Relaxed structures: P63/mmc PdTe(10-10) on Fm-3m Pt(100)

2 cells of PdTe(10-10) on 6 of Pt(100), with [0001] along [011]; the film is strained by +0.1% and −2.5% in the plane and +1.5% along its normal. The learned potential PET-MAD placed the film on the substrate, for up to three pairs of terminations. DFT then relaxed up to 6 Å on each side of the interface, with the rest of the substrate held and the rest of the film rigid, and the same atoms of each slab alone.

The interface (16 Pd, 36 Pt and 16 Te atoms), relaxed in r2SCAN+rVV10:
68
Lattice="5.5655 0 0 0 8.3482 0 0 0 38.4" pbc="T T F"
Pt 1.392 1.393 6.804
Pt 4.175 1.393 6.804
Pt 1.392 4.176 6.804
Pt 4.175 4.176 6.804
Pt 1.392 6.959 6.804
Pt 4.175 6.959 6.804
Pt 0 0 8.716
Pt 2.783 0 8.716
Pt 0 2.783 8.716
Pt 2.783 2.783 8.716
Pt 0 5.565 8.716
Pt 2.783 5.565 8.716
Pt 1.39 1.391 10.678
Pt 4.173 1.391 10.678
Pt 1.39 4.174 10.678
Pt 4.173 4.174 10.678
Pt 1.39 6.957 10.678
Pt 4.173 6.957 10.678
Pt 2.784 0.007 12.627
Pt 5.562 0.007 12.627
Pt 2.784 2.776 12.627
Pt 5.562 2.776 12.627
Pt 0.003 5.566 12.627
Pt 2.777 5.566 12.627
Pt 1.391 1.391 14.608
Pt 4.173 1.391 14.63
Pt 1.39 4.146 14.594
Pt 4.173 4.154 14.578
Pt 1.39 6.984 14.594
Pt 4.173 6.977 14.577
Pt 0.066 5.566 16.54
Pt 2.716 5.566 16.54
Pt 0.054 2.835 16.655
Pt 2.727 2.835 16.655
Pt 0.055 8.296 16.654
Pt 2.727 8.296 16.654
Te 4.174 1.39 18.308
Te 4.173 5.564 18.61
Pd 0.009 3.443 19.549
Pd 2.773 3.442 19.549
Pd 0.008 7.685 19.549
Pd 2.773 7.685 19.548
Te 1.39 1.389 20.7
Te 1.39 5.564 20.72
Te 4.173 3.462 21.96
Te 4.172 7.665 21.96
Pd 2.78 5.563 23.122
Pd 5.565 5.564 23.121
Pd 0.002 1.389 23.157
Pd 2.777 1.389 23.157
Te 1.389 3.476 24.365
Te 1.389 7.651 24.365
Te 4.171 1.388 25.578
Te 4.171 5.562 25.578
Pd 2.781 3.475 26.799
Pd 5.551 3.475 26.795
Pd 2.781 7.649 26.799
Pd 5.551 7.649 26.795
Te 1.381 1.388 27.952
Te 1.381 5.562 27.952
Te 4.164 3.478 29.332
Te 4.164 7.652 29.332
Pd 0.007 1.386 30.384
Pd 2.756 1.393 30.384
Pd 0.007 5.56 30.384
Pd 2.756 5.567 30.384
Te 1.385 3.478 31.612
Te 1.385 7.652 31.612

The strained slab of P63/mmc PdTe(10-10) alone (16 Pd and 16 Te atoms), relaxed in r2SCAN+rVV10:
32
Lattice="5.5655 0 0 0 8.3482 0 0 0 26.88" pbc="T T F"
Te 4.167 1.389 6.855
Te 4.168 5.563 6.855
Pd 2.783 3.474 8.052
Pd 5.553 3.476 8.051
Pd 2.783 7.649 8.052
Pd 5.553 7.65 8.052
Te 1.385 1.388 9.098
Te 1.385 5.562 9.098
Te 4.168 3.475 10.478
Te 4.168 7.649 10.478
Pd 2.774 1.388 11.609
Pd 5.562 1.387 11.608
Pd 2.774 5.562 11.609
Pd 5.562 5.561 11.607
Te 1.385 3.475 12.836
Te 1.385 7.649 12.836
Te 4.167 1.386 14.049
Te 4.167 5.561 14.049
Pd 2.777 3.474 15.271
Pd 5.547 3.474 15.266
Pd 2.777 7.648 15.271
Pd 5.547 7.648 15.266
Te 1.378 1.387 16.423
Te 1.378 5.561 16.423
Te 4.161 3.476 17.803
Te 4.161 7.65 17.803
Pd 0.003 1.385 18.855
Pd 2.752 1.391 18.855
Pd 0.003 5.559 18.855
Pd 2.752 5.565 18.855
Te 1.381 3.477 20.083
Te 1.381 7.651 20.083
